Relaxed crystal structures

Hf6Ga2O (Fm-3m), relaxed in r2SCAN:
{"group": "Fm-3m", "cell": {"a": 8.683}, "sites": [["Hf", "24e", 0.2585, 0, 0], ["Ga", "8c", 0.25, 0.25, 0.25], ["O", "4a", 0, 0, 0]]}

TlAu3Ga2O6 (P63/mcm), relaxed in r2SCAN:
{"group": "P6_3/mcm", "cell": {"a": 5.456, "c": 12.37}, "sites": [["Tl", "2b", 0, 0, 0], ["Ga", "4d", "1/3", "2/3", 0], ["Au", "6g", 0.3581, 0, 0.25], ["O", "12k", 0.3694, 0, 0.083]]}

LuAu3Ga2O6 (P63/mcm), relaxed in r2SCAN:
{"group": "P6_3/mcm", "cell": {"a": 5.44, "c": 12.283}, "sites": [["Lu", "2b", 0, 0, 0], ["Ga", "4d", "1/3", "2/3", 0], ["Au", "6g", 0.3507, 0, 0.25], ["O", "12k", 0.3624, 0, 0.0819]]}

Au4InGa3O8 (P63/mmc), relaxed in r2SCAN:
{"group": "P6_3/mmc", "cell": {"a": 6.167, "c": 12.318}, "sites": [["In", "2a", 0, 0, 0], ["Ga", "6g", 0.5, 0, 0], ["Au", "6h", 0.1707, 0.3414, 0.25], ["Au", "2d", "1/3", "2/3", 0.75], ["O", "12k", 0.177, 0.354, 0.0812], ["O", "4f", "1/3", "2/3", 0.5815]]}

Au4Ga3RhO8 (P63/mmc), relaxed in r2SCAN:
{"group": "P6_3/mmc", "cell": {"a": 6.053, "c": 12.296}, "sites": [["Rh", "2a", 0, 0, 0], ["Ga", "6g", 0.5, 0, 0], ["Au", "6h", 0.1669, 0.3338, 0.25], ["Au", "2d", "1/3", "2/3", 0.75], ["O", "12k", 0.17, 0.34, 0.0805], ["O", "4f", "1/3", "2/3", 0.5805]]}

Au7InGa3Rh3O14 (P63), relaxed in r2SCAN:
{"group": "P6_3", "cell": {"a": 8.167, "c": 12.282}, "sites": [["In", "2a", 0, 0, -0.0003], ["Ga", "6c", 0.2895, 0.8544, 0.0001], ["Rh", "6c", 0.712, 0.1419, 0.0004], ["Au", "2b", "1/3", "2/3", 0.2509], ["Au", "6c", 0.1989, 0.2493, 0.2502], ["Au", "6c", 0.6215, 0.5254, 0.2499], ["O", "2b", "1/3", "2/3", 0.08], ["O", "2b", "1/3", "2/3", 0.4194], ["O", "6c", 0.197, 0.2553, 0.0827], ["O", "6c", 0.2073, 0.2514, 0.4177], ["O", "6c", 0.6189, 0.5282, 0.081], ["O", "6c", 0.6214, 0.521, 0.4197]]}

Au7InGa3Rh3O14 (R3), relaxed in r2SCAN:
{"group": "R3", "cell": {"a": 8.164, "c": 18.425}, "sites": [["In", "3a", 0, 0, 0.4999], ["Ga", "9b", 0.289, 0.8544, 0.5002], ["Rh", "9b", 0.7124, 0.1421, 0.5], ["Au", "3a", 0, 0, 0.0004], ["Au", "9b", 0.2869, 0.8626, -0.001], ["Au", "9b", 0.715, 0.1387, 0.0012], ["O", "3a", 0, 0, 0.1125], ["O", "3a", 0, 0, 0.8867], ["O", "9b", 0.29, 0.8741, 0.1114], ["O", "9b", 0.7242, 0.1355, 0.889], ["O", "9b", 0.2851, 0.8608, 0.8868], ["O", "9b", 0.7116, 0.1457, 0.1135]]}

Au7InGa3Rh3O14 (P-3), relaxed in r2SCAN:
{"group": "P-3", "cell": {"a": 8.159, "c": 12.32}, "sites": [["In", "1a", 0, 0, 0], ["In", "1b", 0, 0, 0.5], ["Ga", "6g", 0.2904, 0.8566, -0.0007], ["Rh", "6g", 0.2877, 0.8562, 0.4998], ["Au", "2d", "1/3", "2/3", 0.2488], ["Au", "6g", 0.1991, 0.2493, 0.2488], ["Au", "6g", 0.6213, 0.5251, 0.25], ["O", "2d", "1/3", "2/3", 0.0779], ["O", "2d", "1/3", "2/3", 0.4169], ["O", "6g", 0.2046, 0.2567, 0.0804], ["O", "6g", 0.1999, 0.2499, 0.4152], ["O", "6g", 0.6209, 0.5248, 0.0801], ["O", "6g", 0.6197, 0.5243, 0.4176]]}
